Relaxed structures from a DFT study of these cases:
- MoOF4 adsorbed on a full inhibitor layer of (dimethylamino)trimethylsilane (bound by SiMe3(NMe2) + H* → SiC3H9* + C2H7N; 2.7 per nm²) on amorphous Al2O3 with 7.2 OH per nm²
- the reaction O-[C3H9Si]* + MoOF4 → O-MoOF3* + [C3H9Si]F at a full inhibitor layer of (dimethylamino)trimethylsilane (bound by SiMe3(NMe2) + H* → SiC3H9* + C2H7N; 2.7 per nm²) on amorphous Al2O3 with 7.2 OH per nm²
- the reaction O-H* + MoOF4 → O-MoOF3* + HF at a full inhibitor layer of (dimethylamino)trimethylsilane (bound by SiMe3(NMe2) + H* → SiC3H9* + C2H7N; 2.7 per nm²) on amorphous Al2O3 with 7.2 OH per nm²
- the reaction MoOF4 → MoOF3* + F* at a full inhibitor layer of (dimethylamino)trimethylsilane (bound by SiMe3(NMe2) + H* → SiC3H9* + C2H7N; 2.7 per nm²) on amorphous Al2O3 with 7.2 OH per nm²
- MoOF4 adsorbed on a full inhibitor layer of (dimethylamino)trimethylsilane (bound by SiMe3(NMe2) + H* → SiC3H9* + C2H7N; 2.7 per nm²), less one molecule per cell, on amorphous Al2O3 with 7.2 OH per nm²
- the reaction O-H* + MoOF4 → O-MoOF3* + HF at a full inhibitor layer of (dimethylamino)trimethylsilane (bound by SiMe3(NMe2) + H* → SiC3H9* + C2H7N; 2.7 per nm²), less one molecule per cell, on amorphous Al2O3 with 7.2 OH per nm²
- the reaction O-[C3H9Si]* + MoOF4 → O-MoOF3* + [C3H9Si]F at a full inhibitor layer of (dimethylamino)trimethylsilane (bound by SiMe3(NMe2) + H* → SiC3H9* + C2H7N; 2.7 per nm²), less one molecule per cell, on amorphous Al2O3 with 7.2 OH per nm²
- the reaction MoOF4 → MoOF3* + F* at a full inhibitor layer of (dimethylamino)trimethylsilane (bound by SiMe3(NMe2) + H* → SiC3H9* + C2H7N; 2.7 per nm²), less one molecule per cell, on amorphous Al2O3 with 7.2 OH per nm²

They can include metastable forms and reference structures, such as a clean host or a free molecule. Learned potentials proposed many of the starting structures, and made any amorphous part.

A slab (Al36C9F4H38MoO62Si3), relaxed in r2SCAN+rVV10 with the first 52 atoms held:
153
Lattice="10.3634 0 0 -0.0736 10.699 0 0 0 30" pbc="T T F"
H 0.559 4.656 6
H 9.607 0.713 6.199
H 5.632 10.403 6.731
O 0.467 5.129 6.829
O 9.748 10.666 6.761
H 9.216 6.821 7.071
O 5.081 10.394 7.52
H 5.85 3.325 7.611
H 1.074 0.032 7.696
O 8.667 6.339 7.703
O 9.895 2.857 7.856
O 7.309 9.059 7.923
O 7.394 1.112 8.008
O 5.21 2.731 8.013
O 2.407 3.369 8.13
Al 9.449 4.684 8.081
Al 1.776 5.05 8.104
O 2.843 6.349 8.106
Al 8.641 10.293 8.097
O 1.708 0.529 8.281
Al 1.059 2.227 8.485
Al 5.694 1.061 8.626
O 7.882 4.029 8.639
O 9.609 8.793 8.656
Al 8.473 2.212 8.85
Al 5.698 9.097 8.78
Al 8.071 7.672 8.858
O 3.776 9.044 9.201
Al 3.864 3.176 9.336
O 0.419 4.942 9.326
O 9.387 0.712 9.424
Al 3.141 7.388 9.432
O 4.031 1.361 9.509
O 6.329 7.542 9.528
Al 2.936 10.63 9.5
O 5.972 10.427 9.972
Al 6.879 4.149 10.114
O 0.801 2.328 10.245
O 5.134 4.168 10.174
Al 10.305 8.272 10.16
O 1.593 7.613 10.329
O 9.011 7.104 10.36
O 7.605 2.534 10.503
O 2.728 4.054 10.619
Al 0.226 0.58 10.739
O 4.096 6.629 10.674
Al 0.954 4.024 10.781
O 1.936 10.629 10.955
O 7.274 5.504 11.122
Al 5.875 6.843 11.183
O 9.971 9.604 11.252
Al 4.009 4.947 11.604
Al 5.896 10.114 11.646
Al 8.893 5.925 11.67
O 9.992 4.491 11.903
Al 8.013 1.83 12.088
Al 2.028 7.256 12.088
O 9.726 1.319 12.231
O 6.348 8.417 12.223
O 4.381 10.562 12.468
O 6.873 0.58 12.588
O 4.573 3.467 12.6
O 2.502 5.643 12.644
O 5.295 5.887 12.62
O 0.317 7.447 12.642
Al 2.54 10.388 12.694
Al 10.112 9.124 12.895
O 2.761 8.562 13.028
O 7.647 3.172 13.199
O 2.214 1.475 13.281
O 8.628 6.015 13.43
Al 3.522 2.522 13.613
O 0.879 10.221 13.578
Al 5.976 3.318 13.736
Al 0.337 1.187 13.757
Al 9.415 4.37 13.764
Al 7.108 8.378 13.892
Al 5.354 0.203 14.016
O 8.835 8.644 13.959
Al 5.17 6.145 14.305
Al 9.977 6.967 14.35
O 5.038 1.886 14.425
O 0.116 2.91 14.394
O 0.462 5.375 14.432
Al 2.208 5.466 14.468
O 2.958 3.791 14.73
O 6.57 9.882 14.743
H 0.875 3.349 14.809
O 3.596 6.681 14.781
O 3.791 10.094 14.843
O 6.592 6.98 14.872
Al 2.89 8.369 14.922
O 9.361 0.904 14.983
O 5.456 4.507 15.054
O 1.106 7.836 15.113
O 8.462 4.194 15.369
Al 7.984 10.595 15.631
Al 7.722 5.767 15.8
H 3.664 10.326 15.777
Al 8.987 2.526 15.91
O 9.093 6.895 15.97
H 1.043 7.814 16.08
O 7.444 1.52 16.229
F 2.263 5.239 16.338
H 8.84 7.785 16.324
Mo 4 4.073 16.45
O 2.973 8.568 16.666
H 6.699 1.791 16.778
O 8.404 9.415 16.809
F 5.27 2.852 17.068
F 2.855 2.926 17.325
F 6.961 5.566 17.259
O 9.86 2.664 17.367
H 6.075 8.772 17.402
O 4.369 5.323 17.46
H 0.904 9.532 17.594
H 4.568 0.449 17.696
H 0.397 0.487 17.824
H 0.359 5.564 17.909
H 5.563 7.186 17.965
C 5.453 8.254 18.137
Si 3.689 8.829 18.108
H 2.886 0.495 18.231
C 0.316 10.179 18.249
Si 8.94 9.55 18.38
C 3.767 10.69 18.379
H 1.691 4.731 18.701
H 9.645 7.211 18.716
Si 9.99 3.369 18.849
C 0.624 4.942 18.766
H 8.053 1.06 18.878
H 7.757 4.474 18.93
H 7.935 7.382 19.085
H 5.876 8.463 19.124
C 8.906 7.871 19.17
H 0.829 10.224 19.211
H 6.797 10.492 19.225
C 7.927 0.06 19.291
H 4.189 0.236 19.387
H 2.941 6.863 19.366
C 2.777 7.938 19.47
H 1.701 8.106 19.461
C 8.315 3.787 19.566
H 1.504 1.956 19.68
H 0.46 5.522 19.677
H 7.689 2.914 19.756
C 0.527 2.264 20.058
H 9.156 7.951 20.232
H 10.331 1.368 20.328
H 8.19 0.111 20.35
H 8.467 4.285 20.529
H 3.159 8.235 20.45
H 0.695 2.837 20.975

A slab (Al36C9F4H38MoO62Si3), relaxed in r2SCAN+rVV10 with the first 52 atoms held:
153
Lattice="10.3634 0 0 -0.0736 10.699 0 0 0 30" pbc="T T F"
H 0.559 4.656 6
H 9.607 0.713 6.199
H 5.632 10.403 6.731
O 0.467 5.129 6.829
O 9.748 10.666 6.761
H 9.216 6.821 7.071
O 5.081 10.394 7.52
H 5.85 3.325 7.611
H 1.074 0.032 7.696
O 8.667 6.339 7.703
O 9.895 2.857 7.856
O 7.309 9.059 7.923
O 7.394 1.112 8.008
O 5.21 2.731 8.013
O 2.407 3.369 8.13
Al 9.449 4.684 8.081
Al 1.776 5.05 8.104
O 2.843 6.349 8.106
Al 8.641 10.293 8.097
O 1.708 0.529 8.281
Al 1.059 2.227 8.485
Al 5.694 1.061 8.626
O 7.882 4.029 8.639
O 9.609 8.793 8.656
Al 8.473 2.212 8.85
Al 5.698 9.097 8.78
Al 8.071 7.672 8.858
O 3.776 9.044 9.201
Al 3.864 3.176 9.336
O 0.419 4.942 9.326
O 9.387 0.712 9.424
Al 3.141 7.388 9.432
O 4.031 1.361 9.509
O 6.329 7.542 9.528
Al 2.936 10.63 9.5
O 5.972 10.427 9.972
Al 6.879 4.149 10.114
O 0.801 2.328 10.245
O 5.134 4.168 10.174
Al 10.305 8.272 10.16
O 1.593 7.613 10.329
O 9.011 7.104 10.36
O 7.605 2.534 10.503
O 2.728 4.054 10.619
Al 0.226 0.58 10.739
O 4.096 6.629 10.674
Al 0.954 4.024 10.781
O 1.936 10.629 10.955
O 7.274 5.504 11.122
Al 5.875 6.843 11.183
O 9.971 9.604 11.252
Al 4.009 4.947 11.604
Al 5.897 10.118 11.639
Al 8.88 5.934 11.718
O 10.046 4.554 11.953
Al 8.007 1.831 12.096
Al 1.993 7.29 12.077
O 9.724 1.314 12.204
O 6.37 8.436 12.189
O 2.453 5.648 12.53
O 4.397 10.549 12.477
O 6.88 0.56 12.594
O 5.259 5.947 12.627
O 0.285 7.467 12.683
Al 2.562 10.397 12.695
O 4.494 3.604 12.812
Al 10.095 9.169 12.903
O 2.765 8.538 13.052
O 7.594 3.135 13.187
O 2.287 1.461 13.278
O 8.607 5.963 13.534
O 0.908 10.242 13.519
Al 0.393 1.235 13.707
Al 3.493 2.557 13.787
Al 6.001 3.338 13.827
Al 9.646 4.363 13.834
Al 7.067 8.465 13.864
Al 5.367 0.238 14.017
O 8.812 8.673 13.972
Al 2.231 5.408 14.263
Al 5.131 6.133 14.326
O 0.179 2.899 14.365
Al 9.976 7.06 14.427
O 5.042 1.908 14.497
O 0.536 5.518 14.521
H 1.589 3.359 14.813
O 2.554 3.726 14.77
O 3.48 6.57 14.773
O 6.499 7.109 14.823
O 6.58 9.934 14.768
O 3.783 10.08 14.842
O 9.492 0.805 14.943
Al 2.871 8.345 14.932
O 5.922 4.662 15.064
O 1.04 8.031 15.193
Al 7.665 5.681 15.307
O 8.607 4.165 15.366
Al 8.075 10.577 15.588
Al 9.219 2.495 15.759
H 3.673 10.367 15.76
O 8.955 6.842 15.937
O 7.606 1.518 16.141
H 0.954 8.052 16.156
H 8.67 7.685 16.352
O 3.127 8.441 16.679
O 8.447 9.451 16.847
H 7.038 1.744 16.878
F 4.458 5.953 17.006
H 2.042 4.708 17.149
H 0.542 5.644 17.078
F 4.216 3.293 17.153
F 6.987 5.657 17.167
O 10.061 2.617 17.259
H 4.91 0.41 17.388
H 6.182 8.311 17.367
H 0.556 0.546 17.538
H 1.127 9.594 17.497
Mo 5.458 4.547 17.606
H 3.166 0.616 17.668
C 1.185 5.054 17.733
F 6.756 3.24 17.77
C 4.066 0.107 18.022
Si 3.841 8.918 18.053
C 0.515 10.292 18.071
C 5.597 8.327 18.288
Si 9.145 9.673 18.328
Si 0.237 3.599 18.437
H 1.561 5.705 18.528
H 9.755 7.292 18.654
H 5.642 7.342 18.753
H 8.478 1.257 18.859
H 8.569 4.957 18.894
H 4.28 0.498 19.022
H 2.23 2.23 19.039
H 6.101 9.01 18.976
H 1.026 10.466 19.02
O 5.218 4.802 19.219
C 9.165 8.029 19.207
H 7.214 0.114 19.34
C 8.292 0.277 19.304
H 8.162 7.617 19.332
C 9.197 4.28 19.475
C 2.903 8.29 19.546
H 1.821 8.382 19.465
C 1.392 2.673 19.581
H 3.137 7.23 19.683
H 8.567 3.487 19.883
H 0.881 1.87 20.117
H 9.612 8.124 20.2
H 8.654 0.314 20.335
H 1.802 3.359 20.328
H 9.599 4.854 20.315
H 3.221 8.808 20.455

A slab (Al36C9H38O61Si3), relaxed in r2SCAN+rVV10 with the first 52 atoms held:
147
Lattice="10.3634 0 0 -0.0736 10.699 0 0 0 27.5" pbc="T T F"
H 0.559 4.656 6
H 9.607 0.713 6.199
H 5.632 10.403 6.731
O 0.467 5.129 6.829
O 9.748 10.666 6.761
H 9.216 6.821 7.071
O 5.081 10.394 7.52
H 5.85 3.325 7.611
H 1.074 0.032 7.696
O 8.667 6.339 7.703
O 9.895 2.857 7.856
O 7.309 9.059 7.923
O 7.394 1.112 8.008
O 5.21 2.731 8.013
O 2.407 3.369 8.13
Al 9.449 4.684 8.081
Al 1.776 5.05 8.104
O 2.843 6.349 8.106
Al 8.641 10.293 8.097
O 1.708 0.529 8.281
Al 1.059 2.227 8.485
Al 5.694 1.061 8.626
O 7.882 4.029 8.639
O 9.609 8.793 8.656
Al 8.473 2.212 8.85
Al 5.698 9.097 8.78
Al 8.071 7.672 8.858
O 3.776 9.044 9.201
Al 3.864 3.176 9.336
O 0.419 4.942 9.326
O 9.387 0.712 9.424
Al 3.141 7.388 9.432
O 4.031 1.361 9.509
O 6.329 7.542 9.528
Al 2.936 10.63 9.5
O 5.972 10.427 9.972
Al 6.879 4.149 10.114
O 0.801 2.328 10.245
O 5.134 4.168 10.174
Al 10.305 8.272 10.16
O 1.593 7.613 10.329
O 9.011 7.104 10.36
O 7.605 2.534 10.503
O 2.728 4.054 10.619
Al 0.226 0.58 10.739
O 4.096 6.629 10.674
Al 0.954 4.024 10.781
O 1.936 10.629 10.955
O 7.274 5.504 11.122
Al 5.875 6.843 11.183
O 9.971 9.604 11.252
Al 4.009 4.947 11.604
Al 5.878 10.118 11.638
Al 8.89 5.925 11.7
O 10.066 4.554 11.954
Al 8.001 1.815 12.093
Al 1.999 7.282 12.085
O 9.722 1.309 12.204
O 6.372 8.453 12.189
O 4.383 10.542 12.496
O 6.87 0.547 12.59
O 2.474 5.651 12.566
O 5.24 5.968 12.612
O 0.293 7.455 12.684
Al 2.548 10.397 12.701
O 4.486 3.603 12.812
Al 10.096 9.152 12.902
O 2.756 8.53 13.081
O 7.59 3.114 13.174
O 2.291 1.446 13.297
O 8.632 5.945 13.504
O 0.888 10.241 13.537
Al 0.367 1.227 13.721
Al 3.496 2.553 13.796
Al 6.005 3.343 13.816
Al 9.709 4.358 13.827
Al 7.078 8.524 13.865
Al 5.361 0.243 14.028
O 8.825 8.631 13.967
Al 2.262 5.4 14.303
Al 5.149 6.152 14.313
O 0.21 2.891 14.365
Al 9.97 7.061 14.45
O 5.046 1.913 14.503
O 0.559 5.528 14.54
O 2.576 3.716 14.808
O 6.507 7.153 14.779
O 6.601 9.985 14.803
O 9.409 0.847 14.946
H 1.617 3.345 14.852
O 6.037 4.729 14.932
O 3.513 6.547 14.86
O 3.827 10.039 14.89
Al 2.865 8.33 14.958
Al 7.651 5.642 15.087
O 1.019 8.032 15.216
O 8.641 4.172 15.334
Al 8.02 10.665 15.696
Al 9.221 2.525 15.759
H 3.757 10.282 15.825
O 8.867 6.766 15.934
H 0.936 8.104 16.177
O 7.585 1.621 16.273
H 8.562 7.599 16.341
O 3.066 8.428 16.709
O 8.439 9.502 16.9
H 6.99 1.88 16.979
H 0.657 5.566 17.078
O 10.108 2.593 17.231
H 6.244 7.97 17.211
H 5.232 10.66 17.427
H 2.082 4.615 17.53
H 1.201 9.667 17.558
H 0.57 0.595 17.66
H 5.334 6.524 17.702
C 1.13 5.015 17.894
C 5.548 7.569 17.95
H 3.684 0.364 18.042
Si 3.98 8.587 18.038
C 0.547 10.316 18.144
H 8.264 4.935 18.233
C 4.474 10.404 18.178
Si 9.199 9.617 18.363
Si 0.003 3.631 18.453
H 9.878 7.226 18.479
H 1.348 5.715 18.702
H 6.05 7.575 18.922
C 8.729 4.346 19.029
H 8.246 1.051 19.098
C 9.304 7.912 19.105
H 1.025 10.459 19.118
H 8.316 7.468 19.248
H 4.905 10.64 19.153
H 8.033 3.553 19.318
C 8.278 0.031 19.489
H 1.769 2.298 19.579
H 3.042 6.962 19.639
C 3.052 8.052 19.57
H 2.018 8.397 19.58
H 7.181 10.368 19.6
C 0.813 2.734 19.881
H 8.852 5.005 19.891
H 9.794 7.951 20.082
H 0.185 1.925 20.259
H 8.724 0.078 20.486
H 3.543 8.43 20.47
H 1.008 3.421 20.709

A slab (Al36C9F4H38MoO62Si3), relaxed in r2SCAN+rVV10 with the first 52 atoms held:
153
Lattice="10.3634 0 0 -0.0736 10.699 0 0 0 30" pbc="T T F"
H 0.559 4.656 6
H 9.607 0.713 6.199
H 5.632 10.403 6.731
O 0.467 5.129 6.829
O 9.748 10.666 6.761
H 9.216 6.821 7.071
O 5.081 10.394 7.52
H 5.85 3.325 7.611
H 1.074 0.032 7.696
O 8.667 6.339 7.703
O 9.895 2.857 7.856
O 7.309 9.059 7.923
O 7.394 1.112 8.008
O 5.21 2.731 8.013
O 2.407 3.369 8.13
Al 9.449 4.684 8.081
Al 1.776 5.05 8.104
O 2.843 6.349 8.106
Al 8.641 10.293 8.097
O 1.708 0.529 8.281
Al 1.059 2.227 8.485
Al 5.694 1.061 8.626
O 7.882 4.029 8.639
O 9.609 8.793 8.656
Al 8.473 2.212 8.85
Al 5.698 9.097 8.78
Al 8.071 7.672 8.858
O 3.776 9.044 9.201
Al 3.864 3.176 9.336
O 0.419 4.942 9.326
O 9.387 0.712 9.424
Al 3.141 7.388 9.432
O 4.031 1.361 9.509
O 6.329 7.542 9.528
Al 2.936 10.63 9.5
O 5.972 10.427 9.972
Al 6.879 4.149 10.114
O 0.801 2.328 10.245
O 5.134 4.168 10.174
Al 10.305 8.272 10.16
O 1.593 7.613 10.329
O 9.011 7.104 10.36
O 7.605 2.534 10.503
O 2.728 4.054 10.619
Al 0.226 0.58 10.739
O 4.096 6.629 10.674
Al 0.954 4.024 10.781
O 1.936 10.629 10.955
O 7.274 5.504 11.122
Al 5.875 6.843 11.183
O 9.971 9.604 11.252
Al 4.009 4.947 11.604
Al 5.895 10.118 11.636
Al 8.889 5.936 11.702
O 10.063 4.563 11.953
Al 8.018 1.812 12.092
Al 1.99 7.281 12.084
O 9.737 1.304 12.213
O 6.381 8.448 12.182
O 4.392 10.531 12.475
O 6.887 0.55 12.575
O 2.464 5.65 12.565
O 5.237 5.97 12.616
O 0.279 7.446 12.686
Al 2.559 10.392 12.704
O 4.473 3.61 12.822
Al 10.093 9.15 12.903
O 2.754 8.519 13.078
O 2.289 1.461 13.244
O 7.61 3.106 13.196
O 8.62 5.939 13.513
O 0.899 10.226 13.533
Al 0.405 1.206 13.729
Al 3.484 2.55 13.811
Al 6.001 3.345 13.797
Al 9.694 4.375 13.812
Al 7.069 8.522 13.859
Al 5.324 0.238 14.022
O 8.817 8.634 13.974
O 0.185 2.889 14.331
Al 2.251 5.411 14.302
Al 5.137 6.152 14.32
O 5.054 1.914 14.483
Al 9.96 7.066 14.469
O 0.548 5.529 14.555
H 1.531 3.347 14.71
O 2.511 3.71 14.785
O 6.499 7.156 14.781
O 6.573 9.991 14.772
O 3.755 10.084 14.844
O 9.387 0.829 14.927
O 6.042 4.726 14.922
O 3.499 6.556 14.868
Al 2.834 8.355 14.964
Al 7.641 5.642 15.101
O 0.993 8.048 15.216
O 8.654 4.173 15.36
Al 9.184 2.507 15.672
H 3.545 10.444 15.72
Al 7.985 10.658 15.681
F 1.771 1.033 16.041
O 8.847 6.77 15.95
H 0.894 8.213 16.166
O 7.635 1.634 16.309
H 8.519 7.613 16.32
O 3.012 8.502 16.712
H 6.926 1.941 16.878
O 8.289 9.474 16.89
F 3.528 2.32 17.121
O 10.335 2.498 17.075
H 5.955 7.061 17.17
H 5.756 10.026 17.169
H 4.505 6.065 17.438
Mo 1.682 2.242 17.541
C 5.102 6.893 17.833
H 0.83 9.608 17.84
H 4.436 0.18 17.871
H 8.781 4.644 17.942
Si 4.028 8.43 17.978
C 5.031 10.019 17.985
H 0.313 7.927 18.112
F 1.929 3.971 18.168
C 0.205 8.961 18.46
Si 8.786 9.469 18.464
H 7.844 3.354 18.719
H 9.2 1.222 18.766
H 5.489 6.582 18.804
O 1.643 1.227 18.856
C 8.247 4.361 18.853
H 5.573 10.165 18.92
H 7.402 5.04 18.983
H 7.964 7.199 19.036
C 8.631 0.436 19.262
H 7.578 0.732 19.278
H 0.731 5.851 19.407
C 7.84 8.2 19.451
H 6.774 8.414 19.504
H 0.62 8.989 19.467
H 2.499 7.516 19.745
C 3.207 8.341 19.651
H 2.697 9.271 19.908
F 10.297 3.044 20.215
H 8.98 0.402 20.297
Si 9.377 4.366 20.334
C 0.197 5.792 20.358
H 3.997 8.184 20.393
H 10.062 6.747 20.528
H 8.225 8.187 20.475
H 0.939 5.652 21.147
H 7.757 3.34 21.89
C 8.408 4.217 21.91
H 7.778 5.096 22.061
H 9.068 4.126 22.776

A slab (Al36C6F3H29MoO62Si2), relaxed in r2SCAN+rVV10 with the first 52 atoms held:
139
Lattice="10.3634 0 0 -0.0736 10.699 0 0 0 30" pbc="T T F"
H 0.559 4.656 6
H 9.607 0.713 6.199
H 5.632 10.403 6.731
O 0.467 5.129 6.829
O 9.748 10.666 6.761
H 9.216 6.821 7.071
O 5.081 10.394 7.52
H 5.85 3.325 7.611
H 1.074 0.032 7.696
O 8.667 6.339 7.703
O 9.895 2.857 7.856
O 7.309 9.059 7.923
O 7.394 1.112 8.008
O 5.21 2.731 8.013
O 2.407 3.369 8.13
Al 9.449 4.684 8.081
Al 1.776 5.05 8.104
O 2.843 6.349 8.106
Al 8.641 10.293 8.097
O 1.708 0.529 8.281
Al 1.059 2.227 8.485
Al 5.694 1.061 8.626
O 7.882 4.029 8.639
O 9.609 8.793 8.656
Al 8.473 2.212 8.85
Al 5.698 9.097 8.78
Al 8.071 7.672 8.858
O 3.776 9.044 9.201
Al 3.864 3.176 9.336
O 0.419 4.942 9.326
O 9.387 0.712 9.424
Al 3.141 7.388 9.432
O 4.031 1.361 9.509
O 6.329 7.542 9.528
Al 2.936 10.63 9.5
O 5.972 10.427 9.972
Al 6.879 4.149 10.114
O 0.801 2.328 10.245
O 5.134 4.168 10.174
Al 10.305 8.272 10.16
O 1.593 7.613 10.329
O 9.011 7.104 10.36
O 7.605 2.534 10.503
O 2.728 4.054 10.619
Al 0.226 0.58 10.739
O 4.096 6.629 10.674
Al 0.954 4.024 10.781
O 1.936 10.629 10.955
O 7.274 5.504 11.122
Al 5.875 6.843 11.183
O 9.971 9.604 11.252
Al 4.009 4.947 11.604
Al 5.893 10.121 11.638
Al 8.886 5.936 11.701
O 10.061 4.565 11.949
Al 8.013 1.812 12.09
Al 1.995 7.281 12.086
O 9.732 1.303 12.208
O 6.379 8.452 12.185
O 4.392 10.535 12.487
O 6.892 0.545 12.578
O 2.462 5.647 12.561
O 5.24 5.964 12.61
O 0.287 7.454 12.693
Al 2.559 10.391 12.707
O 4.468 3.608 12.83
Al 10.095 9.152 12.902
O 2.765 8.518 13.08
O 7.606 3.104 13.194
O 2.288 1.457 13.256
O 8.627 5.947 13.51
O 0.898 10.229 13.534
Al 0.4 1.211 13.711
Al 3.483 2.548 13.824
Al 6.001 3.344 13.802
Al 9.697 4.389 13.808
Al 7.075 8.535 13.862
Al 5.32 0.235 14.039
O 8.824 8.648 13.98
O 0.194 2.898 14.308
Al 2.255 5.403 14.301
Al 5.15 6.147 14.313
O 5.053 1.914 14.496
Al 9.975 7.076 14.475
O 0.553 5.536 14.552
H 1.508 3.339 14.68
O 2.497 3.701 14.79
O 6.506 7.159 14.765
O 6.58 10.002 14.79
O 9.417 0.841 14.945
O 6.055 4.727 14.92
O 3.51 6.536 14.854
O 3.76 10.08 14.861
Al 2.87 8.333 14.967
Al 7.65 5.652 15.1
O 1.022 8.053 15.226
O 8.662 4.181 15.354
Al 9.212 2.526 15.678
Al 7.999 10.673 15.689
H 3.571 10.405 15.756
O 8.856 6.783 15.945
F 1.997 1.182 16.223
H 0.916 8.221 16.174
O 7.665 1.653 16.322
H 8.529 7.617 16.333
O 3.125 8.436 16.7
H 6.973 1.966 16.908
O 8.306 9.503 16.91
O 0.026 2.587 17.049
H 6.094 7.208 17.13
F 3.615 2.71 17.238
H 4.86 5.93 17.308
H 0.757 10.13 17.427
Mo 1.753 2.562 17.539
F 1.821 4.391 17.85
C 5.293 6.825 17.766
H 5.562 10.029 17.813
Si 3.98 8.137 18.049
H 0.778 8.503 18.128
C 0.419 9.526 18.273
Si 8.93 9.578 18.439
C 4.812 9.738 18.558
H 4.081 10.547 18.644
H 5.737 6.517 18.716
H 8.944 1.335 18.835
H 8.565 7.165 18.873
O 1.715 1.817 19.026
H 2.254 6.701 19.109
H 0.925 9.906 19.162
C 8.491 0.456 19.298
H 7.405 0.585 19.305
C 8.344 8.096 19.402
C 2.921 7.497 19.452
H 5.323 9.655 19.52
H 7.27 8.13 19.59
H 2.316 8.268 19.928
H 3.568 7.064 20.22
H 8.824 0.431 20.339
H 8.853 8.05 20.369

A slab (Al36C6F4H30MoO62Si2), relaxed in r2SCAN+rVV10 with the first 52 atoms held:
141
Lattice="10.3634 0 0 -0.0736 10.699 0 0 0 27.5" pbc="T T F"
H 0.559 4.656 6
H 9.607 0.713 6.199
H 5.632 10.403 6.731
O 0.467 5.129 6.829
O 9.748 10.666 6.761
H 9.216 6.821 7.071
O 5.081 10.394 7.52
H 5.85 3.325 7.611
H 1.074 0.032 7.696
O 8.667 6.339 7.703
O 9.895 2.857 7.856
O 7.309 9.059 7.923
O 7.394 1.112 8.008
O 5.21 2.731 8.013
O 2.407 3.369 8.13
Al 9.449 4.684 8.081
Al 1.776 5.05 8.104
O 2.843 6.349 8.106
Al 8.641 10.293 8.097
O 1.708 0.529 8.281
Al 1.059 2.227 8.485
Al 5.694 1.061 8.626
O 7.882 4.029 8.639
O 9.609 8.793 8.656
Al 8.473 2.212 8.85
Al 5.698 9.097 8.78
Al 8.071 7.672 8.858
O 3.776 9.044 9.201
Al 3.864 3.176 9.336
O 0.419 4.942 9.326
O 9.387 0.712 9.424
Al 3.141 7.388 9.432
O 4.031 1.361 9.509
O 6.329 7.542 9.528
Al 2.936 10.63 9.5
O 5.972 10.427 9.972
Al 6.879 4.149 10.114
O 0.801 2.328 10.245
O 5.134 4.168 10.174
Al 10.305 8.272 10.16
O 1.593 7.613 10.329
O 9.011 7.104 10.36
O 7.605 2.534 10.503
O 2.728 4.054 10.619
Al 0.226 0.58 10.739
O 4.096 6.629 10.674
Al 0.954 4.024 10.781
O 1.936 10.629 10.955
O 7.274 5.504 11.122
Al 5.875 6.843 11.183
O 9.971 9.604 11.252
Al 4.009 4.947 11.604
Al 5.89 10.127 11.644
Al 8.885 5.934 11.718
O 10.05 4.55 11.953
Al 8.006 1.834 12.099
Al 1.992 7.282 12.07
O 9.725 1.319 12.203
O 6.362 8.443 12.192
O 2.464 5.649 12.537
O 4.391 10.557 12.497
O 6.876 0.567 12.589
O 5.254 5.955 12.633
O 0.278 7.444 12.659
Al 2.559 10.401 12.675
O 4.499 3.607 12.823
Al 10.105 9.153 12.901
O 2.762 8.537 13.039
O 7.593 3.141 13.192
O 2.297 1.453 13.283
O 8.607 5.942 13.536
O 0.913 10.241 13.503
Al 0.396 1.228 13.704
Al 3.502 2.549 13.795
Al 6.003 3.344 13.843
Al 9.651 4.352 13.835
Al 7.071 8.475 13.865
Al 5.368 0.23 14.043
O 8.817 8.65 13.955
Al 2.235 5.395 14.265
Al 5.132 6.151 14.332
O 0.187 2.89 14.362
Al 9.971 7.05 14.418
O 5.052 1.91 14.513
O 0.542 5.516 14.521
H 1.586 3.346 14.805
O 2.552 3.715 14.768
O 3.471 6.562 14.813
O 6.511 7.114 14.822
O 6.615 9.951 14.769
O 9.502 0.79 14.944
Al 2.849 8.353 14.908
O 3.876 10.015 14.892
O 5.926 4.683 15.083
O 1.001 8.064 15.139
Al 7.68 5.672 15.291
O 8.622 4.151 15.375
Al 8.09 10.579 15.613
Al 9.245 2.479 15.765
O 8.96 6.835 15.928
H 3.886 10.072 15.865
H 0.842 8.354 16.047
O 7.637 1.521 16.172
H 8.666 7.683 16.326
O 3.052 8.598 16.658
O 8.452 9.414 16.841
H 7.05 1.769 16.886
H 1.96 4.841 17.13
F 4.671 6.244 17.07
O 10.123 2.543 17.247
F 4.078 3.618 17.158
F 7.093 5.624 17.195
H 0.393 5.659 17.228
H 3.041 7.848 17.25
Mo 5.469 4.689 17.631
F 6.592 3.228 17.759
C 1.117 5.064 17.789
H 0.594 10.688 18.096
H 0.897 8.952 18.206
Si 0.338 3.481 18.437
Si 8.834 9.489 18.445
H 1.49 5.667 18.624
C 0.302 9.772 18.618
H 2.402 2.129 18.719
H 8.301 1.152 18.841
H 8.881 7.029 18.754
H 6.89 0.098 19.079
H 8.595 4.609 19.1
H 7.278 7.679 19.121
C 7.967 0.193 19.244
O 5.27 4.937 19.25
C 8.351 7.862 19.221
C 1.643 2.538 19.391
C 9.335 3.989 19.614
H 0.595 9.879 19.666
H 1.212 1.701 19.944
H 8.817 3.127 20.04
H 2.146 3.188 20.113
H 8.132 0.214 20.325
H 8.592 7.849 20.287
H 9.732 4.582 20.442
